Relaxed structures: Pm-3m ThRh3(110) on Pm-3m TlBr(110)

1 cell of ThRh3(110) on 1 of TlBr(110), with [001] along [001]; the film is strained by −3.5% and −3.5% in the plane and +3.7% along its normal. The learned potential PET-MAD placed the film on the substrate, for up to three pairs of terminations. DFT then relaxed up to 6 Å on each side of the interface, with the rest of the substrate held and the rest of the film rigid, and the same atoms of each slab alone.

The interface (7 Br, 12 Rh, 4 Th and 7 Tl atoms), relaxed in r2SCAN+rVV10:
30
Lattice="3.9523 0 0 0 5.5893 0 0 0 43.2" pbc="T T F"
Tl 3.936 5.584 7.045
Br 1.959 2.802 7.051
Br 1.966 0.004 9.787
Tl 3.947 2.798 9.796
Tl 0 0 12.668
Br 1.976 2.795 12.668
Br 1.976 0 15.463
Tl 0 2.795 15.463
Tl 0 0 18.257
Br 1.976 2.795 18.257
Br 1.983 0.001 21.04
Tl 0.011 2.795 20.958
Br 1.994 2.798 23.743
Tl 0.022 0.003 24.124
Rh 1.998 1.335 25.789
Rh 1.998 4.26 25.789
Rh 0.022 0.003 27.248
Th 0.022 2.797 27.185
Rh 1.999 1.401 28.71
Rh 1.999 4.194 28.71
Th 0.022 0.003 30.22
Rh 0.023 2.797 30.212
Rh 1.999 1.401 31.698
Rh 1.999 4.193 31.698
Rh 0.022 0.006 33.229
Th 0.022 2.801 33.203
Rh 2 1.377 34.737
Rh 2 4.216 34.743
Rh 0.024 2.795 36.092
Th 0.025 0.007 36.169

The strained slab of Pm-3m ThRh3(110) alone (12 Rh and 4 Th atoms), relaxed in r2SCAN+rVV10:
16
Lattice="3.9523 0 0 0 5.5893 0 0 0 24" pbc="T T F"
Rh 2.003 1.321 6.872
Rh 2.003 4.275 6.871
Th 0.026 2.799 7.992
Rh 0.026 0.005 8.208
Rh 2.003 1.426 9.632
Rh 2.003 4.173 9.633
Th 0.027 0.004 11.128
Rh 0.026 2.799 11.096
Rh 2.002 1.403 12.603
Rh 2.003 4.194 12.602
Rh 0.026 0.008 14.134
Th 0.026 2.802 14.108
Rh 2.003 1.379 15.642
Rh 2.004 4.218 15.648
Rh 0.028 2.796 16.997
Th 0.029 0.009 17.074

The interface (7 Br, 12 Rh, 4 Th and 7 Tl atoms), relaxed in r2SCAN+rVV10:
30
Lattice="3.9523 0 0 0 5.5893 0 0 0 43.2" pbc="T T F"
Br 1.959 2.802 6.678
Tl 3.936 5.584 6.673
Br 1.966 0.004 9.415
Tl 3.947 2.798 9.424
Tl 0 0 12.295
Br 1.976 2.795 12.295
Br 1.976 0 15.09
Tl 0 2.795 15.09
Tl 0 0 17.885
Br 1.976 2.795 17.885
Br 1.964 0.028 20.612
Tl 3.938 2.856 20.628
Tl 3.915 0.577 23.528
Br 1.945 3.229 23.68
Rh 1.938 5.213 25.245
Th 3.914 3.283 26.368
Rh 3.914 0.577 26.601
Rh 1.938 2.014 27.97
Rh 1.938 4.77 27.978
Rh 3.914 3.402 29.426
Th 3.914 0.606 29.519
Rh 1.938 2.032 30.99
Rh 1.938 4.823 30.989
Rh 3.913 0.633 32.507
Th 3.916 3.432 32.465
Rh 1.938 1.987 33.897
Rh 1.936 4.865 33.976
Rh 3.916 3.403 35.328
Th 3.916 0.454 35.69
Rh 1.942 2.17 36.54

The strained slab of Pm-3m ThRh3(110) alone (12 Rh and 4 Th atoms), relaxed in r2SCAN+rVV10:
16
Lattice="3.9523 0 0 0 5.5893 0 0 0 25.6" pbc="T T F"
Rh 1.934 5.007 7.241
Th 3.911 3.202 8.082
Rh 3.911 0.55 8.445
Rh 1.934 2.001 9.766
Rh 1.934 4.724 9.85
Rh 3.911 3.396 11.229
Th 3.91 0.615 11.341
Rh 1.934 2.042 12.806
Rh 1.934 4.833 12.805
Rh 3.909 0.642 14.322
Th 3.912 3.442 14.28
Rh 1.934 1.997 15.713
Rh 1.933 4.875 15.791
Rh 3.913 3.413 17.144
Th 3.913 0.464 17.506
Rh 1.939 2.179 18.355

The interface (7 Br, 12 Rh, 4 Th and 7 Tl atoms), relaxed in r2SCAN+rVV10:
30
Lattice="3.9523 0 0 0 5.5893 0 0 0 43.2" pbc="T T F"
Br 1.959 2.802 6.896
Tl 3.936 5.584 6.891
Br 1.966 0.004 9.633
Tl 3.947 2.798 9.642
Tl 0 0 12.514
Br 1.976 2.795 12.514
Br 1.976 0 15.309
Tl 0 2.795 15.309
Tl 0 0 18.103
Br 1.976 2.795 18.103
Tl 3.943 2.792 20.765
Br 1.97 5.58 20.936
Br 1.959 2.781 23.491
Tl 1.951 5.576 24.474
Th 3.929 2.779 26.066
Rh 3.928 5.572 26.244
Rh 1.952 1.407 27.619
Rh 1.952 4.147 27.621
Rh 3.928 2.777 29.11
Th 3.928 5.572 29.152
Rh 1.952 1.384 30.636
Rh 1.952 4.171 30.637
Th 3.928 2.777 32.142
Rh 3.927 5.574 32.137
Rh 1.952 1.346 33.59
Rh 1.95 4.206 33.59
Rh 3.927 2.778 34.997
Th 3.925 5.568 35.299
Rh 1.952 1.476 36.339
Rh 1.952 4.067 36.344

The strained slab of Pm-3m ThRh3(110) alone (12 Rh and 4 Th atoms), relaxed in r2SCAN+rVV10:
16
Lattice="3.9523 0 0 0 5.5893 0 0 0 24" pbc="T T F"
Th 3.927 2.776 6.907
Rh 3.927 5.569 6.994
Rh 1.951 1.388 8.3
Rh 1.951 4.163 8.3
Rh 3.927 2.776 9.813
Th 3.927 5.571 9.893
Rh 1.951 1.392 11.368
Rh 1.951 4.161 11.369
Th 3.927 2.776 12.872
Rh 3.926 5.573 12.866
Rh 1.95 1.345 14.319
Rh 1.949 4.205 14.319
Rh 3.926 2.777 15.726
Th 3.924 5.567 16.029
Rh 1.951 1.475 17.069
Rh 1.951 4.066 17.073
